Relaxed crystal structures

MgIn2O4 (Fd-3m), relaxed in r2SCAN:
{"group": "Fd-3m", "origin": 2, "cell": {"a": 8.943}, "sites": [["Mg", "8a", 0.125, 0.125, 0.125], ["In", "16d", 0.5, 0.5, 0.5], ["O", "32e", 0.256, 0.256, 0.256]]}

InAlO3 (R3m), relaxed in r2SCAN:
{"group": "R3m", "cell": {"a": 3.24, "c": 17.929}, "sites": [["In", "3a", 0, 0, 0], ["Al", "3a", 0, 0, 0.4991], ["O", "3a", 0, 0, 0.3936], ["O", "3a", 0, 0, 0.6041], ["O", "3a", 0, 0, 0.1649]]}

InAlO3 (Pna21), relaxed in r2SCAN:
{"group": "Pna2_1", "cell": {"a": 5.185, "b": 9.01, "c": 9.662}, "sites": [["In", "4a", 0.7005, 0.8448, 0.0146], ["Al", "4a", 0.2134, 0.3517, 0.7855], ["Al", "4a", 0.8463, 0.6569, 0.7121], ["In", "4a", 0.6903, 0.4419, 1], ["O", "4a", 0.3506, 0.8464, 0.8941], ["O", "4a", 0.0149, 0.4972, 0.6513], ["O", "4a", 0.531, 0.6907, 0.65], ["O", "4a", 0.5581, 0.6602, 0.133], ["O", "4a", 0.8942, 0.309, 0.8593], ["O", "4a", 0.3515, 0.4893, 0.8938]]}

InAlO3 (R3c), relaxed in r2SCAN:
{"group": "R3c", "cell": {"a": 5.141, "c": 13.333}, "sites": [["In", "6a", 0, 0, 0.285], ["Al", "6a", 0, 0, 0.0056], ["O", "18b", 0.0669, 0.3438, 0.0776]]}

InAlO3 (C2/m), relaxed in r2SCAN:
{"group": "C2/m", "cell": {"a": 12.838, "b": 3.162, "c": 5.918, "beta": 101.25}, "sites": [["Al", "4i", 0.0888, 0, 0.7906], ["In", "4i", 0.3478, 0, 0.6892], ["O", "4i", 0.1537, 0, 0.0793], ["O", "4i", 0.1698, 0, 0.5759], ["O", "4i", 0.4791, 0, 0.2522]]}

InAlO3 (Pnma), relaxed in r2SCAN:
{"group": "Pnma", "cell": {"a": 14.171, "b": 3.304, "c": 5.071}, "sites": [["In", "4c", 0.1719, 0.25, 0.0984], ["Al", "4c", 0.4193, 0.25, 0.0546], ["O", "4c", 0.0557, 0.25, 0.4118], ["O", "4c", 0.3011, 0.25, 0.8791], ["O", "4c", 0.3833, 0.25, 0.3845]]}
